Relaxed crystal structures

KMnBr3 (Pnma), relaxed in r2SCAN+U:
{"group": "Pnma", "cell": {"a": 9.381, "b": 4.078, "c": 15.188}, "sites": [["K", "4c", 0.0623, 0.25, 0.1762], ["Mn", "4c", 0.335, 0.25, 0.9456], ["Br", "4c", 0.2184, 0.25, 0.7909], ["Br", "4c", 0.3293, 0.25, 0.508], ["Br", "4c", 0.4792, 0.25, 0.1018]]}

K2MnBr6 (Fm-3m), relaxed in r2SCAN+U:
{"group": "Fm-3m", "cell": {"a": 10.32}, "sites": [["K", "8c", 0.25, 0.25, 0.25], ["Mn", "4a", 0, 0, 0], ["Br", "24e", 0.24, 0, 0]]}

KMnCrBr6 (Pc), relaxed in r2SCAN+U:
{"group": "Pn", "cell": {"a": 7.027, "b": 7.255, "c": 10.134, "beta": 89.89}, "sites": [["K", "2a", 0.993, 0.8253, 0.25], ["Mn", "2a", 0.0153, 0.2491, 0.0035], ["Cr", "2a", 0.5148, 0.7461, -0.0002], ["Br", "2a", 0.1248, 0.2473, 0.2586], ["Br", "2a", 0.9308, 0.275, 0.7439], ["Br", "2a", 0.6938, 0.0478, 0.0477], ["Br", "2a", 0.3229, 0.4576, 0.956], ["Br", "2a", 0.2107, 0.933, 0.951], ["Br", "2a", 0.8066, 0.5504, 0.047]]}

CsMnBr4 (R-3), relaxed in r2SCAN+U:
{"group": "R-3", "cell": {"a": 15.338, "c": 9.374}, "sites": [["Cs", "9d", 0.5, 0, 0.5], ["Mn", "9e", 0.5, 0, 0], ["Br", "18f", 0.8152, 0.9071, 0.1801], ["Br", "18f", 0.7435, 0.756, 0.4846]]}

Cs4Mn3Br12 (Im-3m), relaxed in r2SCAN+U:
{"group": "Im-3m", "cell": {"a": 10.829}, "sites": [["Cs", "8c", 0.25, 0.25, 0.25], ["Mn", "6b", 0, 0.5, 0.5], ["Br", "12d", 0.25, 0, 0.5], ["Br", "12e", 0.2709, 0, 0]]}

Cs4Mn3Br12 (Cmmm), relaxed in r2SCAN+U:
{"group": "Cmmm", "cell": {"a": 11.177, "b": 15.101, "c": 7.517}, "sites": [["Cs", "4e", 0.25, 0.25, 0], ["Cs", "4h", 0.2591, 0, 0.5], ["Mn", "2a", 0, 0, 0], ["Mn", "4j", 0, 0.253, 0.5], ["Br", "4f", 0.25, 0.25, 0.5], ["Br", "4g", 0.2219, 0, 0], ["Br", "8n", 0, 0.1288, 0.2627], ["Br", "8n", 0, 0.3663, 0.262]]}

NaMnBr4 (Fdd2), relaxed in r2SCAN+U:
{"group": "Fdd2", "cell": {"a": 14.211, "b": 12.246, "c": 8.048}, "sites": [["Na", "8a", 0, 0, 0.505], ["Mn", "8a", 0, 0, -0.011], ["Br", "16b", 0.0766, 0.1076, 0.214], ["Br", "16b", 0.068, 0.122, 0.7801]]}

K2MnVBr6 (P21/c), relaxed in r2SCAN+U:
{"group": "P2_1/n", "cell": {"a": 7.296, "b": 7.528, "c": 10.489, "beta": 90.06}, "sites": [["K", "4e", 0.9779, 0.0689, 0.2503], ["Mn", "2c", 0, 0.5, 0], ["V", "2b", 0.5, 0, 0], ["Br", "4e", 0.0803, 0.4928, 0.2511], ["Br", "4e", 0.698, 0.2968, 0.0391], ["Br", "4e", 0.2009, 0.2005, 0.9607]]}

K2AgMnBr6 (P21/c), relaxed in r2SCAN+U:
{"group": "P2_1/n", "cell": {"a": 7.293, "b": 7.657, "c": 10.546, "beta": 90.09}, "sites": [["K", "4e", 0.9764, 0.072, 0.2492], ["Mn", "2c", 0, 0.5, 0], ["Ag", "2b", 0.5, 0, 0], ["Br", "4e", 0.0722, 0.4983, 0.2438], ["Br", "4e", 0.7118, 0.3104, 0.0363], ["Br", "4e", 0.1984, 0.2048, 0.9656]]}

K2MnAuBr6 (P21/c), relaxed in r2SCAN+U:
{"group": "P2_1/n", "cell": {"a": 7.14, "b": 8.186, "c": 10.427, "beta": 89.69}, "sites": [["K", "4e", 0.9629, 0.1025, 0.2475], ["Mn", "2c", 0, 0.5, 0], ["Au", "2b", 0.5, 0, 0], ["Br", "4e", 0.0846, 0.5017, 0.2534], ["Br", "4e", 0.71, 0.3406, 0.0413], ["Br", "4e", 0.2034, 0.1782, 0.9605]]}

AgMnBr4 (Fdd2), relaxed in r2SCAN+U:
{"group": "Fdd2", "cell": {"a": 13.68, "b": 12.675, "c": 7.759}, "sites": [["Ag", "8a", 0, 0, 0.515], ["Mn", "8a", 0, 0, 0.013], ["Br", "16b", 0.081, 0.1141, 0.2625], ["Br", "16b", 0.0769, 0.1121, 0.7646]]}

MnCrBr6 (Fdd2), relaxed in r2SCAN+U:
{"group": "Fdd2", "cell": {"a": 7.565, "b": 10.959, "c": 22.021}, "sites": [["Mn", "8a", 0, 0, 0.0826], ["Cr", "8a", 0, 0, 0.9139], ["Br", "16b", 0.2262, 0.0033, -0.0008], ["Br", "16b", 0.241, 0.0185, 0.1616], ["Br", "16b", 0.004, 0.2479, 0.0897]]}
